Relaxed structures from a DFT study of a free-standing (001) film of 6 cation layers cut from polar orthorhombic (Pca21) HfO2; polar axis c, 1×2 cell, with 2 × (OH⁻ added on the positive face and H⁺ added on the negative face), doped with 1 Ba for Hf and 1 O vacancy per 52 Å² cell

They can include metastable forms, forms that only their symmetry keeps from distorting, and reference structures, such as a clean host or a free molecule. Many lattices were held, and may come from another functional. Learned potentials proposed many of the starting structures, and made any amorphous part.

A film (1 Ba, 4 H, 23 Hf and 49 O atoms), relaxed in r2SCAN+rVV10:
77
Lattice="5.0147 0 0 0 10.4495 0 0 0 30.4" pbc="T T F"
H 1.458 1.913 7.015
O 2.082 1.277 7.399
H 3.394 4.75 7.404
O 2.633 4.131 7.452
O 4.591 5.964 8.077
O 0.53 8.585 8.152
O 0.226 3.198 8.292
O 4.303 0.588 8.689
Hf 3.459 2.435 8.697
Hf 1.124 4.887 8.747
Hf 1.117 10.391 8.781
Hf 3.978 7.67 8.893
O 2.301 6.488 9.733
O 2.706 9.138 9.75
O 2.109 1.322 9.998
O 2.623 3.853 9.987
O 0.352 4.616 10.674
O 4.636 7.182 10.676
O 0.412 9.784 10.724
O 4.445 2.092 10.801
Hf 3.644 0.242 11.106
Hf 1.444 8.036 11.145
Hf 3.562 5.344 11.204
Hf 1.253 2.779 11.288
O 2.275 6.578 12.38
O 2.766 9.181 12.355
O 2.25 1.329 12.464
O 2.671 3.975 12.483
O 4.592 0.627 13.097
O 4.574 5.85 13.08
O 0.444 8.446 13.085
O 0.378 3.26 13.175
Hf 3.639 2.396 13.705
Hf 1.298 5.053 13.738
Hf 3.693 7.655 13.676
Hf 1.334 10.247 13.669
O 2.285 6.47 14.929
O 2.728 9.068 14.924
O 2.274 1.223 14.966
O 2.705 3.839 14.972
O 4.615 1.931 15.579
O 0.377 4.559 15.617
O 4.62 7.153 15.553
O 0.397 9.771 15.564
Hf 3.69 0.163 16.186
Hf 1.335 2.774 16.22
Hf 3.628 5.382 16.216
Hf 1.327 7.997 16.19
O 2.251 6.59 17.44
O 2.731 9.192 17.445
O 2.313 1.338 17.465
O 2.672 3.972 17.477
O 4.645 0.625 18.1
O 0.33 3.25 18.098
O 4.585 5.901 18.069
O 0.342 8.536 18.101
Hf 1.427 10.296 18.645
Hf 1.281 5.016 18.69
Hf 3.627 7.661 18.726
Hf 3.655 2.364 18.817
O 2.284 6.373 19.887
O 2.089 1.249 20.006
O 2.652 3.844 19.974
O 2.452 8.968 19.995
O 4.547 1.935 20.593
O 4.597 7.204 20.59
O 0.303 4.579 20.706
Hf 1.254 2.737 21.153
Hf 3.481 5.392 21.195
Hf 1.367 7.802 21.311
Ba 3.553 0.043 22.066
O 0.921 9.418 22.281
O 2.543 6.69 22.441
O 2.708 3.882 22.46
H 1.07 0.627 22.742
O 1.31 1.584 22.824
H 2.506 4.047 23.385

A film (1 Ba, 4 H, 23 Hf and 49 O atoms), relaxed in r2SCAN+rVV10:
77
Lattice="5.0147 0 0 0 10.4495 0 0 0 30.7" pbc="T T F"
H 1.532 1.895 6.978
O 2.153 1.262 7.367
O 2.705 4.116 7.419
H 3.466 4.735 7.371
O 4.664 5.95 8.043
O 0.602 8.571 8.118
O 0.297 3.183 8.259
O 4.374 0.573 8.657
Hf 3.531 2.42 8.664
Hf 1.196 4.872 8.714
Hf 1.188 10.376 8.749
Hf 4.05 7.654 8.859
O 2.373 6.472 9.7
O 2.777 9.122 9.718
O 2.181 1.306 9.967
O 2.694 3.837 9.954
O 0.424 4.6 10.641
O 4.708 7.166 10.642
O 0.482 9.768 10.691
O 4.516 2.076 10.769
Hf 3.715 0.227 11.074
Hf 1.515 8.021 11.113
Hf 3.633 5.329 11.171
Hf 1.325 2.763 11.257
O 2.346 6.563 12.345
O 2.837 9.167 12.325
O 2.321 1.314 12.436
O 2.742 3.959 12.45
O 4.664 0.613 13.065
O 0.448 3.245 13.144
O 4.644 5.835 13.05
O 0.514 8.431 13.052
Hf 3.763 7.641 13.644
Hf 1.404 10.231 13.64
Hf 3.71 2.379 13.676
Hf 1.37 5.037 13.705
O 2.344 1.205 14.943
O 2.775 3.822 14.938
O 2.355 6.456 14.893
O 2.796 9.053 14.898
O 4.692 7.139 15.519
O 0.461 9.754 15.529
O 4.683 1.915 15.552
O 0.451 4.542 15.587
Hf 3.76 0.145 16.164
Hf 1.405 2.755 16.189
Hf 3.701 5.368 16.177
Hf 1.396 7.987 16.162
O 2.745 3.955 17.438
O 2.324 6.576 17.399
O 2.795 9.181 17.423
O 2.378 1.32 17.453
O 4.657 5.887 18.027
O 4.718 0.606 18.073
O 0.399 3.232 18.069
O 0.417 8.522 18.078
Hf 1.355 5.004 18.634
Hf 1.501 10.282 18.645
Hf 3.697 7.651 18.694
Hf 3.723 2.342 18.786
O 2.356 6.351 19.835
O 2.723 3.828 19.938
O 2.152 1.235 20.021
O 2.538 8.949 19.977
O 4.615 1.913 20.549
O 4.667 7.162 20.545
O 0.38 4.56 20.651
Hf 1.291 2.76 21.113
Hf 3.556 5.379 21.133
Hf 1.434 7.775 21.276
Ba 3.697 0.067 22.119
O 0.935 9.339 22.246
O 2.594 6.622 22.41
O 2.808 3.869 22.451
O 0.979 1.862 22.918
H 2.509 4.288 23.265
H 1.354 2.223 23.722

A film (1 Ba, 4 H, 23 Hf and 49 O atoms), relaxed in r2SCAN+rVV10:
77
Lattice="5.0147 0 0 0 10.4495 0 0 0 30.6" pbc="T T F"
H 1.289 2.04 7.006
O 1.926 1.397 7.356
O 2.498 4.232 7.404
H 3.261 4.851 7.358
O 4.455 6.067 8.028
O 0.415 8.673 8.128
O 0.088 3.301 8.236
O 4.166 0.686 8.572
Hf 3.326 2.528 8.639
Hf 0.973 0.049 8.729
Hf 0.989 4.987 8.696
Hf 3.837 7.772 8.839
O 2.163 6.586 9.68
O 2.576 9.244 9.718
O 2.488 3.943 9.937
O 1.986 1.408 9.961
O 0.215 4.705 10.62
O 4.494 7.279 10.619
O 4.323 2.162 10.744
O 0.259 9.902 10.662
Hf 3.489 0.337 11.082
Hf 3.426 5.441 11.146
Hf 1.293 8.149 11.087
Hf 1.123 2.871 11.239
O 2.125 6.682 12.327
O 2.603 9.295 12.321
O 2.542 4.066 12.435
O 2.109 1.437 12.458
O 4.433 5.946 13.003
O 0.275 8.579 12.974
O 4.43 0.72 13.118
O 0.231 3.35 13.101
Hf 3.549 7.759 13.595
Hf 3.516 2.507 13.695
Hf 1.169 5.152 13.671
Hf 1.168 10.331 13.653
O 2.594 3.927 14.925
O 2.156 6.552 14.928
O 2.54 9.143 14.895
O 2.127 1.32 14.977
O 4.55 7.298 15.332
O 0.249 4.589 15.449
O 0.232 9.842 15.561
O 4.525 1.983 15.691
Hf 3.467 0.196 16.091
Hf 3.587 5.53 16.086
Hf 1.258 2.925 16.237
Hf 1.168 8.073 16.27
O 2.676 4.189 17.423
O 2.377 6.762 17.529
O 2.737 9.316 17.456
O 2.408 1.46 17.618
O 4.869 6.279 17.55
O 0.263 3.577 17.954
O 0.361 8.787 18.101
Hf 1.262 5.362 18.685
Hf 3.655 2.703 18.775
Hf 3.787 7.646 18.811
Hf 1.562 10.243 18.988
O 4.912 1.089 19.217
O 2.317 3.901 19.841
O 3.089 9.169 19.986
O 2.465 6.444 20.073
O 4.948 6.355 20.077
O 2.55 1.381 20.374
O 4.742 3.628 20.52
O 0.679 9.541 20.695
Hf 4.13 0.187 21.122
Hf 3.548 5.114 21.131
Hf 1.331 2.74 21.348
Ba 1.395 7.741 22.121
O 0.131 1.477 22.266
O 2.262 4.11 22.409
O 4.037 6.292 22.772
O 3.414 9.575 22.763
H 3.792 5.854 23.594
H 3.583 10.032 23.592

A film (1 Ba, 4 H, 23 Hf and 49 O atoms), relaxed in r2SCAN+rVV10:
77
Lattice="5.0147 0 0 0 10.4495 0 0 0 30.7" pbc="T T F"
H 1.35 2.096 7
O 1.978 1.457 7.372
O 2.536 4.303 7.425
H 3.298 4.922 7.377
O 4.495 6.132 8.03
O 0.432 8.755 8.126
O 0.126 3.365 8.25
O 4.201 0.759 8.645
Hf 1.014 0.116 8.748
Hf 3.362 2.605 8.665
Hf 1.023 5.053 8.712
Hf 3.874 7.834 8.847
O 2.201 6.651 9.697
O 2.608 9.309 9.705
O 2.012 1.488 9.974
O 2.522 4.017 9.961
O 0.249 4.777 10.633
O 4.533 7.347 10.627
O 0.312 9.968 10.687
O 4.352 2.255 10.768
Hf 3.537 0.413 11.075
Hf 1.343 8.207 11.094
Hf 3.463 5.509 11.168
Hf 1.154 2.946 11.263
O 2.66 9.357 12.304
O 2.175 6.75 12.354
O 2.151 1.513 12.456
O 2.575 4.141 12.468
O 4.486 6.006 13.015
O 0.328 8.627 12.975
O 4.466 0.806 13.101
O 0.272 3.42 13.144
Hf 3.613 7.814 13.608
Hf 1.201 10.401 13.617
Hf 3.54 2.583 13.708
Hf 1.205 5.216 13.721
O 2.589 9.212 14.852
O 2.159 1.381 14.967
O 2.626 3.992 14.974
O 2.201 6.62 14.958
O 4.588 7.327 15.379
O 0.28 4.675 15.522
O 0.247 9.905 15.461
O 4.547 2.046 15.708
Hf 3.5 0.253 16.058
Hf 3.611 5.614 16.163
Hf 1.247 8.166 16.214
Hf 1.27 2.968 16.265
O 2.568 9.471 17.358
O 2.68 4.242 17.483
O 2.371 1.541 17.603
O 2.368 6.871 17.609
O 4.804 6.242 17.735
O 0.176 8.843 17.888
O 0.259 3.565 18.017
Hf 1.322 5.372 18.704
Hf 3.619 2.708 18.785
Hf 1.412 10.184 18.871
Hf 3.953 7.633 19.064
O 4.816 1.021 19.207
O 2.247 3.846 19.898
O 2.741 9.102 19.96
O 4.995 6.21 20.24
O 2.517 6.382 20.159
O 2.455 1.282 20.325
O 0.206 9.072 20.367
O 4.629 3.45 20.638
Hf 3.986 0.058 21.006
Hf 3.497 4.994 21.232
Hf 1.272 2.604 21.353
Ba 1.316 7.712 22.116
O 0.208 1.125 22.157
O 2.22 3.921 22.47
O 3.257 9.536 22.701
O 3.918 6.218 22.864
H 3.494 10 23.509
H 3.678 5.806 23.7

A film (1 Ba, 4 H, 23 Hf and 49 O atoms), relaxed in r2SCAN+rVV10:
77
Lattice="5.0147 0 0 0 10.4495 0 0 0 30.6" pbc="T T F"
H 1.48 1.917 6.996
O 2.101 1.284 7.385
O 2.652 4.139 7.434
H 3.414 4.757 7.386
O 4.611 5.973 8.061
O 0.554 8.592 8.141
O 0.246 3.206 8.279
O 4.324 0.595 8.673
Hf 3.479 2.443 8.68
Hf 1.145 4.895 8.731
Hf 1.137 10.399 8.769
Hf 3.999 7.678 8.878
O 2.321 6.496 9.72
O 2.727 9.145 9.74
O 2.13 1.329 9.984
O 2.643 3.861 9.968
O 0.372 4.625 10.658
O 4.657 7.19 10.661
O 0.432 9.793 10.711
O 4.464 2.099 10.788
Hf 3.663 0.25 11.094
Hf 1.463 8.045 11.133
Hf 3.582 5.353 11.188
Hf 1.274 2.787 11.272
O 2.784 9.19 12.347
O 2.294 6.587 12.368
O 2.268 1.337 12.452
O 2.69 3.983 12.459
O 4.612 0.633 13.083
O 4.591 5.861 13.07
O 0.461 8.455 13.071
O 0.398 3.27 13.158
Hf 3.662 2.403 13.689
Hf 1.321 5.063 13.719
Hf 3.711 7.665 13.667
Hf 1.352 10.254 13.659
O 2.725 3.849 14.937
O 2.3 6.482 14.924
O 2.743 9.076 14.922
O 2.292 1.228 14.955
O 4.64 7.17 15.544
O 4.632 1.935 15.562
O 0.396 4.569 15.594
O 0.412 9.776 15.556
Hf 3.704 0.168 16.175
Hf 1.36 2.783 16.196
Hf 3.651 5.391 16.193
Hf 1.342 8.012 16.193
O 2.686 3.99 17.419
O 2.264 6.605 17.444
O 2.338 1.35 17.465
O 2.744 9.204 17.452
O 4.678 0.621 18.076
O 0.349 3.265 18.054
O 4.594 5.916 18.057
O 0.354 8.54 18.133
Hf 1.307 5.032 18.636
Hf 3.634 7.658 18.742
Hf 1.454 10.321 18.658
Hf 3.716 2.341 18.806
O 2.669 3.835 19.86
O 2.287 6.346 19.926
O 2.137 1.247 20.04
O 2.438 8.977 20.001
O 4.601 1.953 20.579
O 0.317 4.565 20.625
O 4.555 7.222 20.619
Hf 1.33 2.803 21.156
Hf 3.497 5.219 21.154
Hf 1.317 7.83 21.247
Ba 3.626 0.165 22.172
O 0.839 9.315 22.308
O 2.642 3.98 22.389
O 2.535 6.704 22.536
O 1.184 1.768 22.927
H 2.224 6.206 23.298
H 1.529 2.362 23.604

A film (1 Ba, 4 H, 23 Hf and 49 O atoms), relaxed in r2SCAN+rVV10:
77
Lattice="5.0147 0 0 0 10.4495 0 0 0 30.6" pbc="T T F"
H 1.446 1.914 7.006
H 3.329 4.741 7.334
O 2.057 1.283 7.416
O 2.569 4.124 7.408
O 4.553 5.971 7.985
O 0.416 8.663 8.038
O 0.154 3.186 8.231
Hf 3.394 2.466 8.703
Hf 1.056 4.875 8.696
O 4.259 0.635 8.832
Hf 3.926 7.667 8.802
Hf 1.076 10.394 8.78
O 2.25 6.49 9.66
O 2.647 9.132 9.67
O 2.541 3.865 9.942
O 2.031 1.336 10.045
O 0.282 4.594 10.605
O 4.61 7.185 10.568
O 0.383 9.756 10.684
O 4.33 2.188 10.891
Hf 3.648 0.263 11.083
Hf 1.423 8.013 11.066
Hf 3.514 5.361 11.152
Hf 1.198 2.795 11.308
O 2.246 6.6 12.329
O 2.76 9.178 12.302
O 2.566 4.019 12.402
O 2.194 1.328 12.571
O 4.648 0.667 12.943
O 4.57 5.859 12.948
O 0.42 8.451 12.979
O 0.413 3.248 13.296
Hf 3.607 2.479 13.567
Hf 3.654 7.643 13.618
Hf 1.26 10.146 13.574
Hf 1.281 5.129 13.811
O 2.917 4.028 14.823
O 2.31 6.57 14.889
O 2.732 9.088 15.002
O 3.441 1.409 15.249
O 4.72 7.154 15.297
O 0.503 10.044 15.471
O 0.455 4.768 15.689
Ba 1.062 2.397 16.057
Hf 3.654 5.455 16.147
Hf 1.263 8.06 16.2
Hf 3.695 10.268 16.571
O 2.288 6.651 17.401
O 4.688 8.607 17.395
O 2.847 4.016 17.503
O 2.442 1.18 17.684
O 2.29 9.144 17.86
O 4.832 0.864 18.005
O 4.653 6.059 18.126
O 0.381 3.376 18.559
Hf 1.384 5.121 18.566
Hf 3.626 2.524 18.714
Hf 3.637 7.688 18.907
Hf 1.346 0.112 19.112
O 4.949 9.14 19.879
O 2.557 3.891 20.041
O 2.106 6.444 19.99
O 2.712 1.334 20.167
O 2.449 9.143 20.533
O 0.277 1.153 20.783
O 4.493 6.804 20.758
Hf 1.003 7.912 21.342
Hf 1.536 2.725 21.435
O 0.01 4.031 21.365
Hf 3.38 5.178 21.409
Hf 3.896 10.332 21.414
O 4.995 9.131 22.536
O 2.228 6.722 22.598
O 2.628 1.065 22.651
O 2.491 3.923 22.671
H 1.998 6.419 23.48
H 2.737 1.212 23.594

A film (1 Ba, 4 H, 23 Hf and 49 O atoms), relaxed in r2SCAN+rVV10:
77
Lattice="5.0147 0 0 0 10.4495 0 0 0 31.1" pbc="T T F"
H 1.672 1.672 6.979
O 2.062 1.347 7.797
H 3.204 5.077 7.919
O 2.444 4.467 8.036
O 0.056 9.051 8.131
O 4.703 6.254 8.418
O 0.007 3.503 8.73
Hf 3.264 2.698 9.024
Hf 1.017 10.429 9.108
Hf 0.943 5.113 9.427
Hf 4.082 7.869 9.423
O 4.394 1.041 9.497
O 2.52 9.21 9.971
O 2.477 6.574 10.322
O 2.12 1.42 10.42
O 2.663 3.89 10.566
O 0.068 9.302 10.721
O 4.981 6.764 10.923
O 0.233 4.284 11.267
Hf 3.598 0.269 11.377
Hf 1.464 8.04 11.677
Hf 3.602 5.393 11.773
Hf 1.416 2.75 11.955
O 0.146 1.211 12.105
O 2.88 9.198 12.643
O 2.827 1.537 12.973
O 2.304 6.62 12.968
O 2.67 4.093 13.113
O 0.317 8.343 13.341
O 4.594 5.832 13.633
O 0.512 3.204 13.86
Ba 1.046 0.103 14.249
Hf 3.685 7.706 14.244
Hf 1.305 5.158 14.384
Hf 3.661 2.696 14.464
O 2.733 4.032 15.648
O 2.357 6.544 15.55
O 2.928 9.136 15.596
O 2.486 1.489 15.681
O 4.806 1.86 16.069
O 4.777 7.179 16.053
O 0.367 4.583 16.234
O 0.506 9.851 16.705
Hf 3.677 0.226 16.927
Hf 1.385 2.838 16.88
Hf 3.692 5.533 16.896
Hf 1.417 8.057 16.873
O 2.734 4.035 18.134
O 2.326 6.643 18.118
O 2.307 1.415 18.152
O 2.823 9.236 18.285
O 4.642 0.816 18.729
O 0.35 3.331 18.726
O 0.453 8.358 18.724
O 4.6 5.98 18.775
Hf 1.302 5.116 19.346
Hf 1.259 10.239 19.291
Hf 3.655 2.468 19.412
Hf 3.714 7.763 19.583
O 2.217 1.251 20.645
O 2.597 3.849 20.606
O 2.25 6.409 20.623
O 4.878 9.542 20.694
O 2.394 9.121 21.008
O 0.155 4.44 21.325
O 4.617 1.83 21.41
O 4.534 7.053 21.438
Hf 3.652 0.143 21.927
Hf 1.396 2.813 21.885
Hf 3.374 5.313 21.902
Hf 0.87 8.282 22.115
O 2.421 4.05 23.119
O 2.192 1.175 23.174
O 2.16 6.955 23.177
O 4.772 9.487 23.216
H 2.276 1.317 24.121
H 2.013 6.663 24.081

A film (1 Ba, 4 H, 23 Hf and 49 O atoms), relaxed in r2SCAN+rVV10:
77
Lattice="5.0147 0 0 0 10.4495 0 0 0 31.2" pbc="T T F"
H 1.768 1.587 7.02
O 2.128 1.293 7.862
H 3.267 5.03 7.983
O 2.506 4.42 8.098
O 0.114 9.006 8.196
O 4.763 6.208 8.482
O 0.067 3.456 8.79
Hf 3.325 2.651 9.086
Hf 1.077 10.382 9.174
Hf 1.004 5.066 9.488
Hf 4.142 7.822 9.488
O 4.456 0.996 9.565
O 2.579 9.163 10.038
O 2.538 6.527 10.384
O 2.18 1.374 10.483
O 2.724 3.844 10.628
O 0.127 9.255 10.786
O 0.028 6.718 10.987
O 0.293 4.237 11.328
Hf 3.659 0.224 11.442
Hf 1.525 7.995 11.741
Hf 3.662 5.348 11.835
Hf 1.476 2.705 12.018
O 0.208 1.165 12.17
O 2.941 9.151 12.708
O 2.888 1.492 13.036
O 2.365 6.574 13.03
O 2.731 4.048 13.175
O 0.379 8.299 13.406
O 4.655 5.789 13.695
O 0.573 3.161 13.922
Ba 1.108 0.06 14.313
Hf 3.745 7.663 14.306
Hf 1.366 5.116 14.445
Hf 3.721 2.653 14.526
O 2.418 6.503 15.613
O 2.547 1.448 15.744
O 2.793 3.99 15.71
O 2.991 9.094 15.66
O 4.868 1.82 16.13
O 4.839 7.139 16.116
O 0.427 4.542 16.295
O 0.569 9.813 16.771
Hf 1.445 2.798 16.942
Hf 1.478 8.017 16.936
Hf 3.738 0.186 16.99
Hf 3.753 5.493 16.959
O 2.368 1.377 18.214
O 2.794 3.997 18.196
O 2.387 6.605 18.18
O 2.885 9.199 18.348
O 4.703 0.78 18.79
O 0.411 3.294 18.788
O 4.661 5.943 18.837
O 0.515 8.319 18.787
Hf 1.363 5.079 19.408
Hf 1.32 10.202 19.352
Hf 3.716 2.432 19.474
Hf 3.774 7.726 19.646
O 2.277 1.215 20.706
O 2.658 3.814 20.667
O 2.31 6.372 20.685
O 4.937 9.506 20.755
O 2.453 9.086 21.07
O 0.216 4.405 21.386
O 4.677 1.796 21.471
O 4.595 7.017 21.501
Hf 1.456 2.777 21.946
Hf 3.712 0.108 21.988
Hf 3.435 5.278 21.964
Hf 0.929 8.248 22.178
O 2.251 1.141 23.235
O 2.481 4.014 23.18
O 2.222 6.924 23.24
O 4.832 9.455 23.278
H 2.081 6.64 24.147
H 2.339 1.286 24.18

A film (1 Ba, 4 H, 23 Hf and 49 O atoms), relaxed in r2SCAN+rVV10:
77
Lattice="5.0147 0 0 0 10.4495 0 0 0 30.5" pbc="T T F"
H 1.586 1.955 6.987
H 3.464 4.79 7.335
O 2.193 1.326 7.406
O 2.703 4.174 7.405
O 4.686 6.018 7.991
O 0.554 8.704 8.032
O 0.291 3.237 8.238
Hf 3.53 2.512 8.698
Hf 1.194 4.926 8.699
O 4.395 0.678 8.818
Hf 4.065 7.716 8.807
Hf 1.211 10.437 8.77
O 2.388 6.538 9.666
O 2.782 9.178 9.668
O 2.679 3.915 9.939
O 2.166 1.384 10.03
O 0.421 4.647 10.615
O 4.746 7.232 10.576
O 0.517 9.798 10.677
O 4.466 2.233 10.867
Hf 3.783 0.309 11.073
Hf 1.56 8.06 11.072
Hf 3.65 5.411 11.155
Hf 1.33 2.838 11.295
O 2.381 6.643 12.332
O 2.898 9.223 12.297
O 2.705 4.06 12.396
O 2.335 1.375 12.542
O 4.787 0.719 12.925
O 4.704 5.915 12.977
O 0.558 8.498 13
O 0.546 3.285 13.29
Hf 3.733 2.525 13.556
Hf 3.786 7.694 13.629
Hf 1.406 10.208 13.568
Hf 1.418 5.156 13.801
O 3.033 4.06 14.828
O 2.42 6.605 14.882
O 2.853 9.135 14.974
O 3.513 1.427 15.201
O 4.77 7.278 15.395
O 0.644 10.112 15.461
O 0.555 4.853 15.676
Ba 1.173 2.483 16.099
Hf 3.744 5.481 16.184
Hf 1.408 8.087 16.174
Hf 3.845 10.335 16.524
O 2.385 6.691 17.398
O 2.923 4.042 17.533
O 2.556 1.162 17.641
O 0.044 8.803 17.58
O 2.57 9.138 17.757
O 4.923 0.995 17.94
O 4.746 6.153 18.115
O 0.372 3.473 18.63
Hf 1.462 5.149 18.578
Hf 3.666 2.481 18.848
Hf 1.333 10.368 18.848
Hf 3.722 7.712 18.93
O 2.166 6.495 19.962
O 4.822 9.396 19.965
O 2.278 1.316 20.083
O 2.581 3.935 20.055
O 2.34 9.189 20.483
O 4.709 1.677 20.735
O 4.475 6.997 20.787
Hf 1.351 2.88 21.346
Hf 3.672 0.106 21.361
O 0.003 4.365 21.368
Hf 3.288 5.313 21.427
Hf 0.868 8.172 21.461
O 2.27 1.188 22.582
O 2.388 4.019 22.625
O 2.11 6.901 22.614
O 4.83 9.427 22.557
H 2.403 1.387 23.513
H 1.842 6.513 23.453

A film (1 Ba, 4 H, 23 Hf and 49 O atoms), relaxed in r2SCAN+rVV10:
77
Lattice="5.0147 0 0 0 10.4495 0 0 0 30.8" pbc="T T F"
H 1.987 2.257 6.995
H 3.544 5.041 7.46
O 2.37 1.693 7.677
O 2.774 4.509 7.729
O 0.27 9.254 7.669
O 0.013 6.514 7.843
O 0.179 3.73 8.379
Hf 1.306 0.084 8.637
Hf 1.222 5.327 8.831
Hf 4.312 7.989 8.97
Hf 3.582 2.869 9.059
O 2.965 9.527 9.12
O 4.763 1.191 9.393
O 2.658 6.726 9.766
O 0.484 9.193 10.227
O 2.354 1.421 10.281
O 2.276 4.045 10.301
O 0.127 6.409 10.49
Hf 3.823 0.125 10.938
O 4.675 3.451 10.999
Hf 1.578 7.774 11.304
Hf 3.686 5.185 11.476
O 3.308 8.752 11.568
Hf 1.354 2.552 11.678
O 0.279 0.819 12.141
O 2.205 6.2 12.507
O 2.723 1.092 12.796
O 2.667 3.702 12.845
O 1.093 8.684 13.063
O 4.715 5.514 13.2
O 0.474 2.918 13.794
Hf 1.237 0.055 13.86
Ba 3.786 7.876 13.931
Hf 1.384 4.935 14.071
Hf 3.626 2.311 14.253
O 4.423 0.167 14.655
O 2.075 1.323 15.358
O 2.713 3.839 15.372
O 2.133 6.401 15.389
O 2.202 9.256 15.446
O 0.271 4.539 16.028
O 4.511 7.254 16.435
O 4.389 1.945 16.453
Hf 3.535 0.03 16.55
Hf 1.21 2.786 16.602
Hf 3.543 5.417 16.661
Hf 1.324 7.953 16.746
O 0.295 9.786 17.308
O 2.292 1.216 17.88
O 2.564 3.938 17.866
O 2.124 6.512 17.976
O 2.735 9.04 18.036
O 0.319 3.144 18.596
O 4.454 5.804 18.669
Hf 3.507 2.421 19.039
Hf 1.297 10.23 19.141
Hf 1.17 4.946 19.208
Hf 3.537 7.545 19.348
O 0.382 8.4 19.523
O 4.541 0.688 19.666
O 2.169 1.316 20.441
O 2.675 3.781 20.368
O 2.152 6.332 20.451
O 2.578 9.118 20.648
O 0.242 4.378 21.107
O 4.399 6.939 21.301
Hf 3.763 0.307 21.606
Hf 1.066 7.928 21.554
Hf 3.423 5.181 21.698
Hf 1.45 2.73 21.835
O 4.696 1.944 22.13
O 0.109 9.488 22.256
O 2.165 6.798 22.94
O 2.345 1.066 23
O 2.498 3.993 22.982
H 2.792 1.438 23.769
H 1.896 6.481 23.805

A film (1 Ba, 4 H, 23 Hf and 49 O atoms), relaxed in r2SCAN+rVV10:
77
Lattice="5.0147 0 0 0 10.4495 0 0 0 30.1" pbc="T T F"
H 3.722 4.799 6.98
O 3.914 3.829 7.079
H 3.612 10.404 7.105
O 3.607 6.454 7.162
O 2.911 9.735 7.22
Ba 1.161 5.534 7.576
O 4.905 1.184 7.885
O 0.566 8.51 7.889
Hf 3.71 7.961 8.341
Hf 1.254 10.305 8.433
Hf 3.897 2.741 8.766
O 2.356 1.415 9.456
O 2.473 4.015 9.548
O 2.319 6.709 9.553
O 2.666 9.232 9.704
O 4.995 4.246 9.812
O 4.702 7.103 10.061
O 0.315 9.831 10.268
O 4.606 1.935 10.571
Hf 3.545 5.487 10.693
Hf 1.325 8.032 10.823
Hf 3.596 0.196 10.937
Hf 1.337 2.901 10.87
O 2.207 1.393 12.081
O 2.669 4.049 12.077
O 2.255 6.613 12.088
O 2.687 9.211 12.175
O 4.633 5.934 12.573
O 0.355 3.362 12.741
O 0.344 8.528 12.72
O 4.537 0.649 12.859
Hf 3.637 2.477 13.337
Hf 3.654 7.66 13.347
Hf 1.294 5.116 13.372
Hf 1.292 10.285 13.393
O 2.255 1.28 14.611
O 2.695 3.882 14.615
O 2.306 6.476 14.625
O 2.721 9.09 14.681
O 4.667 7.134 15.147
O 4.595 1.987 15.209
O 0.359 4.597 15.267
O 0.381 9.806 15.254
Hf 3.649 0.209 15.849
Hf 1.314 2.813 15.859
Hf 3.634 5.436 15.905
Hf 1.324 8.009 15.869
O 2.282 1.408 17.12
O 2.678 4.012 17.141
O 2.281 6.646 17.16
O 2.729 9.259 17.282
O 4.657 0.769 17.643
O 0.325 8.479 17.596
O 0.324 3.326 17.75
O 4.569 5.985 17.8
Hf 3.637 2.431 18.361
Hf 1.268 5.108 18.361
Hf 1.269 10.271 18.352
Hf 3.665 7.756 18.547
O 2.251 1.248 19.639
O 2.615 3.838 19.594
O 2.192 6.415 19.656
O 4.878 9.511 19.691
O 2.388 9.116 20.012
O 4.655 1.783 20.378
O 0.164 4.431 20.356
O 4.508 7.045 20.405
Hf 3.678 0.118 20.938
Hf 1.409 2.811 20.879
Hf 3.37 5.305 20.894
Hf 0.875 8.231 21.1
O 2.436 4.035 22.117
O 2.214 1.17 22.164
O 2.165 6.94 22.194
O 4.796 9.453 22.212
H 2.298 1.32 23.11
H 2.065 6.704 23.12

A film (1 Ba, 4 H, 23 Hf and 49 O atoms), relaxed in r2SCAN+rVV10:
77
Lattice="5.0147 0 0 0 10.4495 0 0 0 31" pbc="T T F"
H 1.609 5.435 7.016
O 1.852 5.882 7.83
H 1.383 2.509 8
O 1.399 8.997 8.028
O 2.087 1.84 8.095
Ba 3.762 7.996 8.367
O 4.437 0.588 8.725
O 0.06 3.76 8.719
Hf 1.284 0.017 9.207
Hf 3.763 2.366 9.288
Hf 1.193 5.206 9.644
O 2.672 3.901 10.367
O 2.576 6.524 10.431
O 2.711 9.204 10.414
O 2.374 1.287 10.565
O 0.067 6.716 10.582
O 0.322 9.588 10.927
O 4.736 1.872 11.106
O 0.426 4.403 11.431
Hf 1.491 7.984 11.544
Hf 3.707 0.081 11.676
Hf 3.716 5.394 11.729
Hf 1.439 2.678 11.819
O 2.368 6.538 12.941
O 2.367 1.254 13.033
O 2.834 3.894 12.961
O 2.784 9.11 12.953
O 0.413 8.433 13.446
O 4.717 0.589 13.566
O 4.706 5.866 13.557
O 0.512 3.152 13.755
Hf 1.406 4.978 14.211
Hf 3.747 7.607 14.221
Hf 1.393 10.162 14.213
Hf 3.745 2.332 14.261
O 2.35 1.139 15.509
O 2.79 3.78 15.493
O 2.365 6.366 15.474
O 2.777 8.982 15.525
O 4.715 7.054 16.037
O 0.414 9.67 16.039
O 4.677 1.84 16.113
O 0.447 4.499 16.143
Hf 3.722 0.075 16.747
Hf 1.396 2.707 16.718
Hf 1.39 7.896 16.729
Hf 3.709 5.334 16.756
O 2.347 1.3 18.003
O 2.759 3.902 18.005
O 2.35 6.536 18.02
O 2.783 9.144 18.147
O 0.38 8.388 18.444
O 4.724 0.646 18.529
O 0.399 3.211 18.611
O 4.642 5.879 18.669
Hf 3.709 2.323 19.228
Hf 1.342 4.993 19.217
Hf 1.341 10.162 19.237
Hf 3.738 7.639 19.412
O 2.328 1.136 20.516
O 2.683 3.724 20.459
O 2.262 6.3 20.517
O 4.945 9.387 20.561
O 2.455 9.003 20.883
O 0.232 4.313 21.221
O 4.733 1.663 21.251
O 4.576 6.93 21.273
Hf 1.481 2.698 21.749
Hf 3.751 0.004 21.81
Hf 3.44 5.19 21.756
Hf 0.945 8.112 21.972
O 2.284 1.052 23.035
O 2.509 3.922 22.984
O 2.235 6.818 23.061
O 4.869 9.336 23.084
H 2.351 1.185 23.984
H 2.119 6.557 23.978
